Relaxed structures: amorphous Si79B11Li10 oxide

A learned potential made each cell by melting and quenching, and DFT then relaxed it at 0 K.

A cell of the glass, with its volume free (B4Li4O64Si28), relaxed in r2SCAN+rVV10:
100
Lattice="11.465 0 0 0 11.465 0 0 0 11.465" pbc="T T T"
O 6.217 8.186 0.284
O 8.751 1.143 0.368
Li 4.518 3.711 0.804
O 8.516 5 0.864
O 4.011 7.351 0.923
B 5.238 7.888 1.199
Si 1.896 3.024 1.569
Si 8.633 0.428 1.854
Li 7.574 8.796 1.859
O 8.3 10.374 1.856
O 1.031 1.701 1.953
O 1.045 4.339 2.012
O 3.374 3.072 2.148
O 10.486 5.929 2.339
Si 8.957 5.45 2.358
O 7.463 1.373 2.546
O 5.622 8.164 2.463
O 10.049 0.838 2.592
Si 0.141 0.809 2.953
Si 0.395 5.382 3.019
O 8.092 6.702 3.025
O 0.674 10.724 2.981
O 8.668 4.147 3.265
O 1.396 6.621 3.307
B 1.798 10.339 3.638
O 2.832 11.252 3.765
O 5.173 1.012 3.878
Si 6.785 1.303 3.987
Li 3.569 2.555 4.036
Si 5.108 8.266 4.014
O 3.8 7.354 4.202
O 1.88 9.09 4.184
O 4.953 9.829 4.237
O 11.444 4.628 4.386
Si 2.194 7.524 4.389
O 0.391 1.378 4.452
Si 4.283 11.248 4.491
Si 7.644 6.819 4.632
Si 8.015 3.982 4.747
O 7.027 2.713 4.778
O 6.39 7.78 4.839
O 7.434 0.105 4.855
O 7.173 5.332 5.059
O 8.86 7.387 5.528
O 9.689 1.107 5.843
O 3.144 2.111 5.849
O 9.235 3.982 5.79
Si 10.819 4.321 5.841
Si 11.262 1.487 5.937
O 1.775 7.003 5.858
O 9.239 9.987 5.893
Si 8.556 11.444 5.999
O 4.176 11.425 6.095
O 0.014 2.998 6.469
Si 9.507 8.521 6.5
B 3.401 1.072 6.571
O 11.095 8.234 6.607
O 11.094 5.611 6.75
Si 0.546 6.935 6.899
O 0.502 0.509 7.008
O 4.421 8.533 7.249
O 7.779 0.232 7.396
Li 3.893 10.221 7.506
O 2.959 0.675 7.883
O 8.906 8.484 7.997
O 5.028 5.988 8.194
Si 1.407 0.696 8.344
O 1.093 6.847 8.417
Si 4.892 7.63 8.419
O 2.779 4.786 8.78
Si 7.981 0.445 8.971
O 1.031 2.04 9.136
O 5.217 3.459 9.064
Si 4.367 4.85 9.122
O 6.352 8.052 9.07
O 9.371 1.222 9.288
O 1.098 10.846 9.258
Si 1.528 5.656 9.413
O 6.722 1.329 9.544
Si 9.078 9.155 9.46
O 8.105 10.448 9.648
O 0.389 4.563 9.716
O 10.641 9.512 9.662
O 7.926 3.754 9.772
O 3.905 7.743 9.762
Si 6.511 2.885 9.876
B 11.411 10.602 9.966
Si 0.685 3.082 10.316
Si 6.999 7.582 10.45
O 8.539 8.073 10.546
O 6.922 5.99 10.619
O 4.33 5.313 10.731
Si 9.975 1.265 10.814
O 1.964 6.369 10.832
O 11.009 0.015 10.939
O 10.771 2.644 11.042
Si 3.528 6.746 10.961
Si 7.539 4.61 11.132
O 1.912 3.095 11.381
O 6.319 3.477 11.459

A cell of the glass, with its volume free (B4Li4O66Si29), relaxed in r2SCAN+rVV10:
103
Lattice="11.4924 0 0 0 11.4924 0 0 0 11.4924" pbc="T T T"
O 8.22 5.785 0.012
O 7.811 8.305 0.275
O 3.771 3.012 0.592
Si 2.05 0.054 0.721
O 3.537 10.883 1.003
O 8.059 2.34 1.099
Si 7.946 6.933 1.123
O 10.147 4.091 1.209
Si 0.06 4.905 1.227
O 0.928 10.459 1.192
Si 1.158 8.849 1.333
O 1.349 3.972 1.428
O 1.858 1.422 1.606
Si 2.532 2.909 1.598
Si 8.908 3.414 1.985
O 6.62 6.489 1.974
O 2.592 8.669 2.09
O 9.144 7.055 2.212
O 11.327 8.477 2.19
Li 8.547 0.707 2.382
Si 3.527 9.989 2.365
O 0.033 5.948 2.468
O 7.918 4.405 2.769
Si 10.601 7.208 2.911
O 9.574 2.424 3.088
O 3.088 3.062 3.129
O 4.895 9.563 3.107
Si 6.685 5.389 3.183
Li 11.044 10.142 3.329
O 5.327 4.515 3.354
O 2.76 11.002 3.395
O 9.492 11.03 3.542
Li 1.908 1.387 3.822
O 7.475 0.58 4.045
O 5.229 1.933 4.019
Si 4.43 3.338 4.024
O 0.348 2.663 4.503
Si 10.184 2.938 4.495
O 10.533 7.499 4.49
B 8.663 11.414 4.492
O 10.614 4.542 4.59
O 7.013 6.119 4.576
O 0.752 9.752 4.602
B 0.408 4.079 4.823
Si 4.894 9.592 4.767
Si 2.146 10.371 4.821
Si 6.15 0.944 4.92
O 1.466 4.717 5.334
O 5.76 8.352 5.269
O 3.382 9.419 5.327
O 5.44 11.029 5.26
O 3.894 3.723 5.508
O 2.164 0.333 5.595
O 9.182 2.509 5.633
Si 6.97 7.361 5.615
O 8.325 8.227 5.553
Si 9.904 8.05 5.889
O 8.816 11.329 5.864
O 6.464 1.789 6.25
Si 2.502 3.929 6.341
O 10.438 9.422 6.564
O 11.299 0.507 6.695
O 1.77 2.557 6.719
Si 1.357 0.995 6.834
Si 10.053 10.968 6.859
B 9.353 2.805 7.028
O 6.793 6.765 7.093
O 10.075 6.959 7.08
B 7.22 1.542 7.357
O 10.429 3.337 7.505
O 2.74 4.788 7.669
O 8.239 2.353 7.762
O 1.963 0.524 8.232
O 6.929 0.459 8.154
O 9.467 11.14 8.374
O 4.596 6.383 8.477
Si 6.183 6.554 8.562
Si 10.106 6.973 8.691
Li 11.362 3.488 9.023
Si 3.46 5.36 8.996
O 6.945 5.279 9.216
O 9.61 5.532 9.242
O 0.129 7.211 9.196
Si 8.084 11.429 9.171
O 9.118 8.064 9.389
O 6.485 7.805 9.533
Si 2.178 1.427 9.576
O 1.375 2.765 9.741
O 3.812 1.658 9.776
O 4.26 4.255 9.849
O 2.416 6.157 9.94
O 7.564 10.104 9.899
Si 8.306 5.054 10.054
Si 7.768 8.556 10.151
O 8.497 3.499 10.339
O 8.231 0.946 10.433
Si 1.027 6.774 10.461
Si 4.472 2.856 10.612
O 1.798 0.299 10.687
O 6.053 2.55 10.85
Si 7.64 2.318 10.994
O 0.192 5.667 11.308
O 1.245 8.052 11.431

A cell of the glass, with its volume free (B4Li4O66Si29), relaxed in r2SCAN+rVV10:
103
Lattice="11.3123 0 0 0 11.3123 0 0 0 11.3123" pbc="T T T"
Si 3.672 9.471 0.081
O 5.274 9.573 0.065
Si 6.866 9.497 0.287
B 6.682 6.62 0.475
O 0.016 8.249 0.526
O 3.158 8.055 0.645
Si 3.673 6.525 0.778
O 5.264 6.599 0.812
O 7.164 7.977 0.795
Si 1.728 0.199 0.889
O 4.01 2.423 0.86
O 9.988 2.777 1.042
O 3.065 10.597 1.085
O 7.271 5.565 1.353
O 0.438 10.738 1.449
O 7.233 10.533 1.502
Si 11.12 9.268 1.741
O 1.963 1.561 1.755
B 3.027 2.423 1.816
O 9.923 5.438 1.814
O 9.534 9.41 1.946
Si 10.037 3.851 2.226
O 3.143 5.887 2.171
Li 5.865 7.992 2.34
Si 8.407 5.591 2.484
Si 8.247 10.042 2.676
O 3.157 3.294 2.846
O 8.549 3.955 3.038
O 0.476 8.624 3.046
O 11.294 3.507 3.14
Si 3.197 4.819 3.382
O 7.386 8.973 3.482
O 8.232 6.7 3.586
O 8.792 11.274 3.595
Li 7.391 2.576 3.829
O 5.939 7.245 4.016
B 7.363 7.73 4.198
O 1.867 4.968 4.301
O 4.503 5.055 4.307
O 11.165 0.835 4.403
Si 0.72 3.85 4.541
Si 0.089 8.448 4.598
O 10.631 7.045 4.843
Si 9.91 11.204 4.794
B 1.042 1.175 4.999
O 10.425 9.682 5.045
O 1.371 2.495 5.141
Si 5.114 6.351 5.073
O 1.879 0.2 5.447
O 6.463 2.558 5.361
O 1.497 8.426 5.357
O 10.947 4.473 5.552
O 3.881 7.208 5.65
O 7.678 7.934 5.591
O 9.188 0.558 6.049
Si 10.382 5.921 5.976
O 4.402 0.787 6.055
O 6.193 5.874 6.226
O 8.798 5.624 6.268
Si 2.806 8.233 6.266
Li 7.503 3.882 6.391
O 3.493 9.681 6.448
Si 5.673 1.725 6.466
Si 3.101 11.252 6.484
Si 7.584 6.698 6.593
O 6.778 0.769 7.228
Si 8.372 1.023 7.349
O 11.14 6.476 7.278
O 8.658 2.619 7.589
O 5.016 2.738 7.577
O 2.288 7.605 7.652
O 2.496 0.257 7.973
O 7.731 7.134 8.13
Si 1.076 6.731 8.256
O 7.053 4.209 8.404
O 8.934 0.131 8.547
Si 5.512 3.852 8.622
O 4.372 5.025 8.639
O 1.692 5.299 8.678
Si 8.669 3.543 9.003
O 9.163 5.103 9.164
Si 2.78 0.044 9.536
Si 2.988 4.842 9.498
Si 8.278 6.427 9.495
O 0.524 7.576 9.486
O 10.162 2.807 9.584
O 2.832 3.272 9.918
O 3.126 9.803 9.895
O 10.344 9.752 9.937
O 4.086 0.935 9.952
Si 9.089 10.764 9.977
O 5.41 3.236 10.169
O 9.298 7.406 10.272
O 7.72 9.955 10.32
O 6.977 6.166 10.441
Si 10.676 8.221 10.366
O 8.013 2.946 10.492
O 1.598 0.498 10.589
Si 4.06 2.421 10.562
Si 9.467 2.239 10.919
O 3.085 5.679 10.868
O 9.364 0.629 11.068
Li 6.798 4.214 11.23

A cell of the glass, with its volume free (B4Li2O63Si28), relaxed in r2SCAN+rVV10:
97
Lattice="11.0666 0 0 0 11.0666 0 0 0 11.0666" pbc="T T T"
Si 8.176 6.521 0.029
Si 5.886 4.814 0.131
Si 10.941 10.413 0.473
O 6.349 0.162 0.715
Si 4.055 2.643 0.738
Si 1.337 3.719 0.705
O 8.628 7.817 0.834
O 9.26 3.453 0.868
O 7.185 5.495 0.855
O 5.11 8.87 0.903
O 1.266 10.984 1.11
O 5.02 3.904 1.158
O 1.403 5.007 1.585
O 9.867 10 1.624
O 0.923 2.414 1.666
Si 6.024 10.002 1.668
O 3.389 1.627 1.861
Si 1.821 1.134 2.063
Si 8.836 8.811 2.072
Si 8.925 3.808 2.388
O 7.372 9.426 2.386
O 7.432 3.26 2.725
O 9.075 5.413 2.674
O 4.985 10.525 2.779
Li 1.229 5.704 3.152
O 9.436 7.913 3.334
O 1.675 0.518 3.565
O 9.884 3.158 3.575
Si 9.388 6.39 3.917
O 5.681 1.871 4.157
Si 6.933 2.865 4.213
Si 4.654 10.082 4.248
O 3.508 8.909 4.282
O 10.84 5.803 4.564
B 9.323 2.986 4.824
O 5.999 9.55 4.942
B 4.681 1.584 5.032
O 8.218 2.185 4.97
O 6.577 4.213 5.014
Si 1.229 0.206 5.081
O 4.129 0.337 5.065
O 8.348 6.211 5.139
O 10.726 10.863 5.155
O 5.84 6.549 5.71
Si 2.778 8.68 5.72
O 8.455 9.856 5.779
O 1.411 1.572 5.896
O 4.208 2.537 5.905
O 9.698 3.78 5.889
Si 7.067 5.487 5.861
O 1.704 7.472 5.919
O 1.966 10.073 5.921
Si 10.85 4.932 6.007
Si 6.927 9.807 6.231
Si 9.933 10.076 6.332
O 1.052 4.038 6.472
O 10.512 8.599 6.577
O 3.997 8.366 6.738
O 6.594 0.17 6.866
Si 5.373 7.52 6.921
Si 1.311 2.578 7.137
O 10.801 6.092 7.133
Si 0.511 7.518 7.064
B 3.915 2.26 7.206
O 6.605 8.555 7.201
O 7.477 5.049 7.383
O 7.108 2.537 7.798
O 2.772 2.66 7.845
O 9.999 10.87 7.755
O 4.708 1.502 7.995
Si 6.315 1.167 8.087
O 5.232 6.444 8.12
O 0.347 1.922 8.275
O 1.164 7.921 8.484
Si 7.503 3.902 8.561
Si 11.033 0.436 8.84
O 1.335 10.558 8.918
O 8.98 3.694 9.225
O 6.555 0.541 9.513
Li 3.47 1.285 9.498
O 5.186 8.499 9.481
Si 5.69 6.982 9.568
Si 1.411 9.047 9.619
O 6.456 4.155 9.794
O 7.303 6.967 9.797
O 4.38 10.828 10.33
O 10.441 0.41 10.367
O 2.784 8.78 10.405
O 0.295 3.804 10.493
B 5.627 0.59 10.621
Si 9.798 4.156 10.554
Si 4.318 9.255 10.593
O 4.979 1.9 10.737
O 9.524 5.753 10.666
O 4.97 6.07 10.698
O 0.224 9.041 10.724
O 2.74 3.221 11.028

A cell of the glass, with its volume free (B4Li4O64Si28), relaxed in r2SCAN+rVV10:
100
Lattice="11.4192 0 0 0 11.4192 0 0 0 11.4192" pbc="T T T"
O 8.005 2.185 0.102
O 6.149 4.039 0.172
O 7.357 6.911 0.159
O 2.728 6.15 0.281
Si 8.847 6.292 0.393
O 1.347 10.742 0.386
O 10.36 0.216 0.694
O 8.696 4.699 0.663
Si 6.995 1.1 0.795
O 0.502 7.537 0.874
O 4.422 8.127 1.098
O 3.752 10.377 1.344
O 3.923 3.656 1.506
O 2.646 1.351 1.571
Si 5.568 3.561 1.632
Si 2.366 11.179 1.552
O 7.914 0.136 1.713
O 5.923 1.937 1.69
O 9.503 7.006 1.689
B 4.141 9.194 1.926
Li 3.092 5.467 1.981
Si 9.492 0.184 2.062
Si 11.053 7.148 2.191
Si 2.826 2.764 2.297
O 1.451 3.63 2.272
Li 6.412 6.397 2.469
O 6.108 4.511 2.761
O 0.122 5.747 2.774
O 9.797 1.491 2.966
O 9.825 10.317 2.968
O 1.802 10.782 3.013
O 3.27 6.589 3.318
O 4.264 9.096 3.271
O 11.225 8.226 3.352
Si 0.654 4.423 3.469
O 3.339 2.707 3.851
O 10.809 3.606 4.05
O 5.794 7.073 4.062
Si 4.273 7.544 4.071
Si 10.53 9.45 4.13
Si 10.618 2.016 4.248
O 0.699 1.378 4.268
Li 5.748 5.259 4.408
Li 4.251 10.643 4.424
Si 1.347 11.325 4.473
O 1.727 4.631 4.662
O 0.198 10.307 4.971
Si 2.978 3.709 5.095
O 9.48 8.909 5.2
O 2.643 11.397 5.412
O 4.327 4.551 5.547
O 9.884 1.64 5.634
O 3.692 8.025 5.56
O 4.945 10.881 6.117
O 2.577 2.902 6.41
O 7.837 7.425 6.478
Si 8.58 8.845 6.518
O 7.48 10.034 6.474
B 4.051 8.694 6.681
B 4.913 4.662 6.817
O 5.874 5.615 6.911
Si 3.265 11.219 6.978
Si 5.981 10.116 7.078
Si 10.113 1.616 7.241
O 5.35 8.598 7.212
O 3.202 9.59 7.309
O 8.369 5.125 7.371
Si 7.248 6.292 7.436
O 4.105 1.155 7.543
O 0.168 2.089 7.66
Si 3.466 2.609 7.746
O 9.865 0.138 7.826
O 4.56 3.829 7.842
O 1.885 0.151 7.935
O 9.089 2.665 7.903
O 9.445 9.013 7.907
Si 8.973 4.148 8.487
O 6.058 10.822 8.542
Si 1.246 1.426 8.684
Si 9.661 10.326 8.848
O 7.142 6.89 8.936
O 2.406 2.553 8.974
O 10.401 4.748 9.022
O 7.889 4.097 9.675
B 10.721 5.802 9.82
O 8.375 10.63 9.779
O 10.88 10.16 9.924
O 0.616 6.169 9.981
Si 6.772 10.542 9.951
O 0.49 1.115 10.094
O 4.966 6.873 10.349
Si 6.487 7.439 10.287
O 6.418 9.036 10.423
O 9.758 6.518 10.499
O 2.474 8.161 10.522
Si 0.047 11.258 10.987
O 6.291 0.188 11.073
Si 1.425 7.012 11.088
Si 7.692 3.74 11.217
Si 3.749 7.396 11.246

A cell of the glass, with its volume free (B4Li4O64Si28), relaxed in r2SCAN+rVV10:
100
Lattice="11.0491 0 0 0 11.0491 0 0 0 11.0491" pbc="T T T"
Si 3.84 4.527 0.271
O 4.663 0.908 0.419
O 9.009 9.769 0.701
O 0.847 8.713 0.9
O 2.441 4.132 1.021
O 10.136 6.67 1.105
O 5 4.791 1.36
O 6.575 10.551 1.609
Si 5.591 0.755 1.732
Si 0.334 7.431 1.787
Li 10.601 10.244 1.752
Si 7.95 9.71 1.871
O 6.477 2.089 1.964
O 1.609 6.463 1.972
O 7.362 8.227 2.241
Si 1.889 4.905 2.356
O 8.52 3.632 2.599
O 0.411 4.294 2.76
O 0.776 0.118 2.892
Si 4.894 5.074 2.945
O 4.569 0.531 2.985
O 10.869 8.092 3.14
Si 7.123 2.982 3.151
O 5.522 6.547 3.239
O 8.771 10.289 3.174
Si 10.009 3.714 3.349
O 3.274 4.959 3.306
Li 2.036 9.963 3.3
Si 6.992 7.241 3.437
O 10.27 2.162 3.558
O 5.949 4.028 3.634
O 8.187 6.132 3.579
Si 0.116 0.925 4.081
Si 4.184 0.779 4.53
O 7.411 2.045 4.466
B 8.948 10.587 4.489
O 3.549 2.257 4.731
O 9.603 4.572 4.684
B 8.589 5.492 4.73
Si 0.11 7.893 4.75
O 0.665 6.357 4.903
O 6.942 7.986 4.895
O 1.499 8.814 4.886
O 3.058 10.729 4.927
O 10.136 11.045 4.959
O 1.075 1.571 5.215
O 7.874 10.632 5.367
O 5.45 0.595 5.5
O 1.793 4.087 5.54
Si 7.024 0.939 5.59
O 9.911 8.241 5.602
Si 2.247 2.555 5.665
O 7.912 5.718 5.908
Si 2.49 9.562 5.93
Si 1.46 5.576 6.067
Si 6.984 7.024 6.192
O 2.785 6.451 6.311
O 3.84 8.744 6.286
O 5.453 6.586 6.496
Si 4.03 7.251 6.904
Li 9.184 9.224 6.917
O 7.308 1.432 7.108
O 2.655 2.178 7.188
O 1.655 9.972 7.233
O 5.731 3.443 7.363
O 0.562 5.49 7.405
O 7.611 7.757 7.529
B 4.676 4.132 7.678
O 3.665 4.743 7.981
Si 6.457 2.212 8.213
O 0.541 1.02 8.293
O 9.575 4.154 8.427
O 10.125 9.868 8.352
Si 0.537 10.445 8.356
Si 1.765 2.023 8.541
O 4.113 7.48 8.498
Si 0.084 4.626 8.667
O 5.289 1.388 8.937
O 7.226 5.484 8.856
O 1.101 3.424 8.954
Si 7.635 7.04 8.994
O 7.425 2.889 9.319
Si 8.241 4.269 9.35
O 1.655 7.511 9.601
O 7.104 10.387 9.57
O 2.756 1.459 9.692
O 9.051 7.147 9.758
Si 3.276 7.271 9.838
B 6.74 9.238 9.788
O 1.24 10.158 9.829
O 6.561 7.946 9.898
Li 9.096 10.205 9.929
O 0.055 5.486 10.04
Si 4.27 1.742 10.151
O 4.391 3.339 10.392
O 3.665 5.902 10.528
Si 1.713 8.845 10.574
Si 9.767 6.037 10.741
O 8.722 4.777 10.828
O 3.341 8.614 10.837
